Relaxed structures from a DFT study of H2 adsorbed on Al/Sc-terminated Al3Sc(111) precovered with 10.3 H per nm²

They can include metastable forms and reference structures, such as a clean host or a free molecule. Learned potentials proposed many of the starting structures, and made any amorphous part.

A slab (Al48H14Sc16), relaxed in rev-vdW-DF2 with the first 32 atoms held:
78
Lattice="11.5808 0 0 -5.7904 10.0292 0 0 0 25" pbc="T T F"
Sc 0 0 6
Al 2.895 0 6
Sc 5.79 0 6
Al 8.686 0 6
Al -1.448 2.507 6
Al 1.448 2.507 6
Al 4.343 2.507 6
Al 7.238 2.507 6
Sc -2.895 5.015 6
Al 0 5.015 6
Sc 2.895 5.015 6
Al 5.79 5.015 6
Al -4.343 7.522 6
Al -1.448 7.522 6
Al 1.448 7.522 6
Al 4.343 7.522 6
Al 1.448 0.836 8.364
Al 4.343 0.836 8.364
Al 7.238 0.836 8.364
Al 10.133 0.836 8.364
Sc 0 3.343 8.364
Al 2.895 3.343 8.364
Sc 5.79 3.343 8.364
Al 8.686 3.343 8.364
Al -1.448 5.85 8.364
Al 1.448 5.85 8.364
Al 4.343 5.85 8.364
Al 7.238 5.85 8.364
Sc -2.895 8.358 8.364
Al 0 8.358 8.364
Sc 2.895 8.358 8.364
Al 5.79 8.358 8.364
Sc 2.895 1.674 10.727
Al 5.787 1.652 10.735
Sc 8.682 1.674 10.728
Al -1.461 4.186 10.748
Al 1.46 4.189 10.738
Al 4.329 4.187 10.746
Al 7.254 4.193 10.734
Al -2.897 6.669 10.737
Sc 0 6.686 10.729
Al 2.893 6.67 10.738
Sc 5.788 6.685 10.73
Al -1.434 9.204 10.736
Al 1.435 9.202 10.748
Al -0.004 1.648 10.762
Al -4.361 9.205 10.769
Al 4.359 9.209 10.762
Sc 5.777 0.01 13.144
Al -1.425 2.544 13.114
Al 1.406 2.542 13.11
Al 4.366 2.53 13.112
Al 7.196 2.531 13.109
Al -0.01 4.996 13.113
Sc 2.883 5.02 13.146
Al 5.782 4.981 13.115
Sc 8.67 5.02 13.145
Al -4.306 7.539 13.112
Al -1.476 7.538 13.104
Al 1.458 7.54 13.114
Al 4.289 7.538 13.107
Al -2.892 9.989 13.112
Al 2.872 9.99 13.112
Sc 11.567 0.006 13.266
H 1.636 0.938 14.097
H 9.928 0.944 14.101
H 5.788 8.15 14.109
H 4.202 0.909 14.152
H 7.358 0.905 14.151
H 2.895 3.203 14.152
H 8.692 3.203 14.154
H -1.327 5.921 14.154
H 1.309 5.929 14.16
H 4.464 5.917 14.152
H 7.106 5.937 14.154
H -0.001 8.218 14.154
H -0.066 0.397 15.669
H 5.808 9.666 15.668

A slab (Al48H14Sc16), relaxed in rev-vdW-DF2 with the first 32 atoms held:
78
Lattice="11.5808 0 0 -5.7904 10.0292 0 0 0 25" pbc="T T F"
Sc 0 0 6
Al 2.895 0 6
Sc 5.79 0 6
Al 8.686 0 6
Al -1.448 2.507 6
Al 1.448 2.507 6
Al 4.343 2.507 6
Al 7.238 2.507 6
Sc -2.895 5.015 6
Al 0 5.015 6
Sc 2.895 5.015 6
Al 5.79 5.015 6
Al -4.343 7.522 6
Al -1.448 7.522 6
Al 1.448 7.522 6
Al 4.343 7.522 6
Al 1.448 0.836 8.364
Al 4.343 0.836 8.364
Al 7.238 0.836 8.364
Al 10.133 0.836 8.364
Sc 0 3.343 8.364
Al 2.895 3.343 8.364
Sc 5.79 3.343 8.364
Al 8.686 3.343 8.364
Al -1.448 5.85 8.364
Al 1.448 5.85 8.364
Al 4.343 5.85 8.364
Al 7.238 5.85 8.364
Sc -2.895 8.358 8.364
Al 0 8.358 8.364
Sc 2.895 8.358 8.364
Al 5.79 8.358 8.364
Al -0.003 1.653 10.74
Sc 2.893 1.673 10.732
Al 5.788 1.653 10.741
Sc 8.684 1.673 10.732
Al -1.463 4.188 10.749
Al 1.462 4.191 10.74
Al 4.328 4.188 10.749
Al 7.252 4.191 10.74
Al -2.898 6.668 10.74
Sc -0.002 6.687 10.732
Al 2.892 6.668 10.74
Sc 5.789 6.687 10.733
Al -4.358 9.202 10.749
Al -1.433 9.205 10.741
Al 1.433 9.202 10.75
Al 4.357 9.205 10.74
Sc 5.778 0.007 13.15
Sc 11.568 0.008 13.149
Al -1.428 2.53 13.117
Al 1.41 2.529 13.11
Al 4.363 2.53 13.119
Al 7.201 2.529 13.114
Al -0.01 4.985 13.119
Sc 2.882 5.022 13.149
Al 5.781 4.985 13.12
Sc 8.673 5.022 13.149
Al -4.322 7.546 13.12
Al -1.485 7.544 13.114
Al 1.468 7.545 13.119
Al 4.304 7.544 13.115
Al -2.905 10.001 13.119
Al 2.886 10.001 13.119
H 1.567 0.911 14.156
H 4.203 0.917 14.156
H 7.36 0.908 14.155
H 9.996 0.919 14.157
H 2.891 3.202 14.154
H 8.687 3.202 14.155
H -1.325 5.92 14.155
H 1.307 5.928 14.156
H 4.465 5.922 14.155
H 7.098 5.931 14.156
H -0.002 8.216 14.155
H 5.789 8.217 14.155
H 0.058 2.841 16.451
H 0.07 3.301 17.046

A slab (Al48H14Sc16), relaxed in rev-vdW-DF2 with the first 32 atoms held:
78
Lattice="11.5808 0 0 -5.7904 10.0292 0 0 0 25" pbc="T T F"
Sc 0 0 6
Al 2.895 0 6
Sc 5.79 0 6
Al 8.686 0 6
Al -1.448 2.507 6
Al 1.448 2.507 6
Al 4.343 2.507 6
Al 7.238 2.507 6
Sc -2.895 5.015 6
Al 0 5.015 6
Sc 2.895 5.015 6
Al 5.79 5.015 6
Al -4.343 7.522 6
Al -1.448 7.522 6
Al 1.448 7.522 6
Al 4.343 7.522 6
Al 1.448 0.836 8.364
Al 4.343 0.836 8.364
Al 7.238 0.836 8.364
Al 10.133 0.836 8.364
Sc 0 3.343 8.364
Al 2.895 3.343 8.364
Sc 5.79 3.343 8.364
Al 8.686 3.343 8.364
Al -1.448 5.85 8.364
Al 1.448 5.85 8.364
Al 4.343 5.85 8.364
Al 7.238 5.85 8.364
Sc -2.895 8.358 8.364
Al 0 8.358 8.364
Sc 2.895 8.358 8.364
Al 5.79 8.358 8.364
Al -0.003 1.653 10.74
Sc 2.893 1.673 10.732
Al 5.787 1.653 10.741
Sc 8.684 1.673 10.732
Al -1.463 4.188 10.749
Al 1.462 4.191 10.74
Al 4.328 4.188 10.749
Al 7.252 4.191 10.74
Al -2.899 6.668 10.74
Sc -0.002 6.687 10.732
Al 2.892 6.668 10.74
Sc 5.788 6.687 10.733
Al -4.358 9.202 10.749
Al -1.433 9.205 10.741
Al 1.433 9.202 10.75
Al 4.357 9.205 10.74
Sc 5.777 0.007 13.15
Sc 11.567 0.007 13.149
Al -1.428 2.53 13.115
Al 1.41 2.529 13.112
Al 4.362 2.53 13.119
Al 7.2 2.529 13.114
Al -0.01 4.986 13.118
Sc 2.882 5.022 13.149
Al 5.78 4.985 13.12
Sc 8.673 5.022 13.149
Al -4.322 7.545 13.12
Al -1.486 7.543 13.114
Al 1.467 7.545 13.119
Al 4.304 7.544 13.115
Al -2.906 10.001 13.119
Al 2.885 10 13.119
H 1.567 0.91 14.155
H 4.202 0.917 14.156
H 7.36 0.908 14.155
H 9.995 0.92 14.156
H 2.89 3.202 14.155
H 8.687 3.202 14.155
H -1.325 5.92 14.155
H 1.306 5.928 14.156
H 4.465 5.922 14.155
H 7.098 5.931 14.156
H -0.002 8.216 14.155
H 5.789 8.216 14.155
H -0.204 3.236 16.439
H 0.154 3.326 17.094

A slab (Al48H14Sc16), relaxed in rev-vdW-DF2 with the first 32 atoms held:
78
Lattice="11.5808 0 0 -5.7904 10.0292 0 0 0 25" pbc="T T F"
Sc 0 0 6
Al 2.895 0 6
Sc 5.79 0 6
Al 8.686 0 6
Al -1.448 2.507 6
Al 1.448 2.507 6
Al 4.343 2.507 6
Al 7.238 2.507 6
Sc -2.895 5.015 6
Al 0 5.015 6
Sc 2.895 5.015 6
Al 5.79 5.015 6
Al -4.343 7.522 6
Al -1.448 7.522 6
Al 1.448 7.522 6
Al 4.343 7.522 6
Al 1.448 0.836 8.364
Al 4.343 0.836 8.364
Al 7.238 0.836 8.364
Al 10.133 0.836 8.364
Sc 0 3.343 8.364
Al 2.895 3.343 8.364
Sc 5.79 3.343 8.364
Al 8.686 3.343 8.364
Al -1.448 5.85 8.364
Al 1.448 5.85 8.364
Al 4.343 5.85 8.364
Al 7.238 5.85 8.364
Sc -2.895 8.358 8.364
Al 0 8.358 8.364
Sc 2.895 8.358 8.364
Al 5.79 8.358 8.364
Al -0.003 1.653 10.74
Sc 2.894 1.673 10.731
Al 5.788 1.653 10.741
Sc 8.684 1.672 10.732
Al -1.463 4.188 10.749
Al 1.463 4.191 10.74
Al 4.328 4.188 10.749
Al 7.252 4.191 10.74
Al -2.898 6.668 10.74
Sc -0.002 6.687 10.732
Al 2.892 6.668 10.741
Sc 5.789 6.687 10.733
Al -4.358 9.202 10.749
Al -1.433 9.205 10.741
Al 1.433 9.202 10.75
Al 4.357 9.205 10.74
Sc 5.778 0.007 13.15
Sc 11.568 0.007 13.149
Al -1.427 2.53 13.117
Al 1.41 2.529 13.112
Al 4.362 2.53 13.118
Al 7.201 2.529 13.114
Al -0.01 4.985 13.117
Sc 2.883 5.022 13.149
Al 5.781 4.984 13.12
Sc 8.673 5.022 13.149
Al -4.321 7.545 13.12
Al -1.486 7.544 13.115
Al 1.468 7.545 13.12
Al 4.304 7.544 13.115
Al -2.905 10.001 13.118
Al 2.886 10 13.119
H 1.567 0.911 14.155
H 4.203 0.916 14.156
H 7.36 0.909 14.156
H 9.996 0.92 14.156
H 2.89 3.202 14.155
H 8.688 3.202 14.156
H -1.324 5.919 14.156
H 1.306 5.928 14.156
H 4.465 5.922 14.155
H 7.098 5.93 14.156
H -0.003 8.216 14.156
H 5.79 8.216 14.155
H -0.094 3.512 16.525
H 0.216 3.06 17.039

A slab (Al48H14Sc16), relaxed in rev-vdW-DF2 with the first 32 atoms held:
78
Lattice="11.5808 0 0 -5.7904 10.0292 0 0 0 25" pbc="T T F"
Sc 0 0 6
Al 2.895 0 6
Sc 5.79 0 6
Al 8.686 0 6
Al -1.448 2.507 6
Al 1.448 2.507 6
Al 4.343 2.507 6
Al 7.238 2.507 6
Sc -2.895 5.015 6
Al 0 5.015 6
Sc 2.895 5.015 6
Al 5.79 5.015 6
Al -4.343 7.522 6
Al -1.448 7.522 6
Al 1.448 7.522 6
Al 4.343 7.522 6
Al 1.448 0.836 8.364
Al 4.343 0.836 8.364
Al 7.238 0.836 8.364
Al 10.133 0.836 8.364
Sc 0 3.343 8.364
Al 2.895 3.343 8.364
Sc 5.79 3.343 8.364
Al 8.686 3.343 8.364
Al -1.448 5.85 8.364
Al 1.448 5.85 8.364
Al 4.343 5.85 8.364
Al 7.238 5.85 8.364
Sc -2.895 8.358 8.364
Al 0 8.358 8.364
Sc 2.895 8.358 8.364
Al 5.79 8.358 8.364
Sc 2.914 1.693 10.697
Al 5.788 1.654 10.722
Sc 8.674 1.689 10.684
Al -1.45 4.177 10.742
Al 7.259 4.206 10.733
Al -2.886 6.657 10.716
Sc -0.003 6.681 10.733
Al 2.887 6.658 10.74
Al -1.445 9.209 10.735
Al 1.414 9.2 10.719
Al 0.001 1.618 10.773
Al 1.437 4.15 10.781
Al 4.333 4.196 10.755
Sc 5.788 6.705 10.789
Al -4.341 9.194 10.805
Al 4.328 9.193 10.802
Al 8.62 0.035 13.01
Sc 5.779 0.002 13.123
Al 2.901 0.053 13.075
Al -1.413 2.488 13.078
Al 4.39 2.526 13.106
Al 7.221 2.516 13.067
Al 0.001 4.942 13.123
Sc -2.87 4.991 13.137
Al -4.251 7.464 13.133
Al -1.499 7.542 13.101
Al 1.478 7.535 13.101
Al 4.254 7.455 13.142
Al 1.415 2.413 13.15
Sc 2.876 4.979 13.156
Al 5.798 4.956 13.163
Sc 5.753 9.855 13.387
H 9.893 0.877 14.073
H 4.288 0.985 14.143
H 7.325 0.95 14.126
H 2.961 3.175 14.137
H 8.703 3.167 14.125
H 1.273 5.841 14.143
H -1.279 5.852 14.139
H 0.011 8.207 14.139
H 4.465 5.777 14.183
H 7.112 5.754 14.187
H -4.677 8.513 14.373
H 4.651 8.515 14.405
H 0.433 0.61 15.398
H 11.539 0.024 15.594

A slab (Al48H12Sc16), relaxed in rev-vdW-DF2 with the first 32 atoms held:
76
Lattice="11.5808 0 0 -5.7904 10.0292 0 0 0 25" pbc="T T F"
Sc 0 0 6
Al 2.895 0 6
Sc 5.79 0 6
Al 8.686 0 6
Al -1.448 2.507 6
Al 1.448 2.507 6
Al 4.343 2.507 6
Al 7.238 2.507 6
Sc -2.895 5.015 6
Al 0 5.015 6
Sc 2.895 5.015 6
Al 5.79 5.015 6
Al -4.343 7.522 6
Al -1.448 7.522 6
Al 1.448 7.522 6
Al 4.343 7.522 6
Al 1.448 0.836 8.364
Al 4.343 0.836 8.364
Al 7.238 0.836 8.364
Al 10.133 0.836 8.364
Sc 0 3.343 8.364
Al 2.895 3.343 8.364
Sc 5.79 3.343 8.364
Al 8.686 3.343 8.364
Al -1.448 5.85 8.364
Al 1.448 5.85 8.364
Al 4.343 5.85 8.364
Al 7.238 5.85 8.364
Sc -2.895 8.358 8.364
Al 0 8.358 8.364
Sc 2.895 8.358 8.364
Al 5.79 8.358 8.364
Al -0.007 1.64 10.746
Sc 2.895 1.667 10.741
Al 5.776 1.654 10.735
Sc 8.678 1.692 10.693
Al -1.448 4.185 10.745
Al 7.258 4.205 10.733
Al -2.885 6.666 10.72
Sc 0.003 6.686 10.737
Al 2.889 6.657 10.737
Al -1.442 9.196 10.727
Al 1.413 9.204 10.729
Al 1.443 4.153 10.783
Al 4.329 4.188 10.755
Sc 5.783 6.704 10.773
Al -4.335 9.193 10.753
Al 4.327 9.196 10.771
Al 8.62 0.032 13.019
Sc 5.754 0.004 13.145
Al -1.402 2.505 13.101
Al 4.394 2.545 13.13
Al 7.22 2.52 13.073
Sc -2.875 5.003 13.145
Al 0.005 4.967 13.123
Al -4.29 7.454 13.073
Al -1.496 7.549 13.094
Al 4.282 7.498 13.148
Al 1.488 7.553 13.115
Al 2.896 0.047 13.154
Al 1.409 2.465 13.183
Sc 2.885 5.004 13.157
Al 5.8 4.957 13.157
Sc 5.757 9.936 13.203
H 7.333 0.942 14.124
H 9.931 0.864 14.084
H 8.722 3.172 14.132
H -1.282 5.869 14.148
H 1.287 5.875 14.142
H 0.072 8.216 14.15
H -4.238 9.009 14.072
H 4.285 1.003 14.186
H 2.957 3.206 14.153
H 4.477 5.826 14.167
H 7.111 5.816 14.187
H 4.927 8.485 14.379
